Relaxed surfaces of BaPbS2 (P21/c)

Miller indices refer to the conventional cell with roughly a = 6.2 Å, b = 12.6 Å, c = 6.3 Å, beta = 93.5°. A slab's termination, or an adsorbate's site, needn't be the most stable one. Unless it was free, the lattice is the bulk crystal's, which may come from another functional.

A (001) slab (8 Ba, 8 Pb and 16 S atoms), relaxed in r2SCAN with the first 16 atoms held:
32
Lattice="6.2601 0 0 0 12.6547 0 0 0 26.0194" pbc="T T F"
S 3.052 4.444 11.055
S 5.914 1.572 11.403
Pb 3.162 1.71 11.444
Ba 6.166 4.735 11.399
Pb 3.032 8.037 11.421
S 0.28 7.899 11.461
Ba 0.028 11.062 11.465
S 3.142 10.771 11.81
S 2.985 1.883 14.21
Ba 6.099 1.592 14.554
Pb 3.096 4.618 14.598
S 5.848 4.756 14.558
Ba 6.222 7.92 14.62
Pb 2.966 10.945 14.576
S 0.213 11.083 14.616
S 3.076 8.211 14.965
Ba 0.007 1.552 8.276
Pb 3.264 4.377 8.347
S 5.997 4.679 8.292
Ba 0.135 7.837 8.349
S 3.159 1.661 8.35
S 0.465 11.012 8.42
S 3.245 8.205 8.69
Pb 3.077 10.962 8.833
Pb 3.05 1.693 17.186
S 2.883 4.45 17.33
S 5.663 1.643 17.6
Ba 5.992 4.818 17.67
S 0.131 7.975 17.728
Pb 2.864 8.277 17.673
S 2.969 10.993 17.669
Ba 6.12 11.103 17.744

A (100) slab (8 Ba, 8 Pb and 16 S atoms), relaxed in r2SCAN:
32
Lattice="6.311 0 0 0 12.6547 0 0 0 28.4237" pbc="T T F"
S 1.264 8.249 7.945
S 4.419 10.733 7.945
Pb 4.849 8.148 7.998
Pb 1.694 10.834 7.998
S 4.711 7.866 10.799
S 1.555 11.116 10.799
Ba 1.544 7.926 10.966
Ba 4.7 11.056 10.966
Ba 1.578 1.565 11.235
Ba 4.734 4.762 11.235
S 4.72 1.623 11.381
S 1.565 4.704 11.381
Pb 4.627 1.734 14.138
Pb 1.472 4.593 14.138
S 1.819 1.825 14.247
S 4.974 4.503 14.247
S 1.205 8.152 14.177
S 4.361 10.83 14.177
Pb 4.708 8.062 14.286
Pb 1.552 10.92 14.286
S 4.615 7.951 17.042
S 1.459 11.031 17.042
Ba 1.446 7.892 17.188
Ba 4.601 11.09 17.188
Ba 1.479 1.599 17.458
Ba 4.635 4.728 17.458
S 4.624 1.539 17.625
S 1.469 4.788 17.625
Pb 4.486 1.821 20.426
Pb 1.33 4.507 20.426
S 1.76 1.921 20.479
S 4.916 4.406 20.479

A (110) slab (8 Ba, 8 Pb and 16 S atoms), relaxed in r2SCAN:
32
Lattice="6.311 0 0 0.1316 14.1178 0 0 0 25.4971" pbc="T T F"
S 1.4 0.367 7.916
Pb 4.986 0.34 7.953
Ba 1.904 6.851 8.128
S 5.035 6.977 8.195
Pb 1.78 2.636 9.24
S 4.562 2.694 9.156
S 1.868 9.593 9.525
Ba 5.038 9.742 9.544
S 4.962 12.838 10.204
Ba 1.8 12.762 10.436
Pb 4.971 5.717 10.597
S 2.178 5.851 10.888
S 1.671 1.535 11.729
Ba 4.823 1.402 11.946
Pb 1.793 8.359 11.996
S 5.35 8.14 12.091
S 1.356 11.527 13.406
Pb 4.913 11.308 13.501
Ba 1.751 4.147 13.551
S 4.904 4.014 13.768
S 4.528 13.816 14.609
Pb 1.735 13.95 14.9
Ba 4.906 6.905 15.062
S 1.743 6.829 15.293
Ba 1.668 9.925 15.953
S 4.837 10.074 15.972
S 2.012 2.855 16.341
Pb 4.794 2.913 16.257
S 1.671 12.689 17.302
Ba 4.802 12.816 17.369
Pb 1.588 5.209 17.544
S 5.175 5.182 17.581
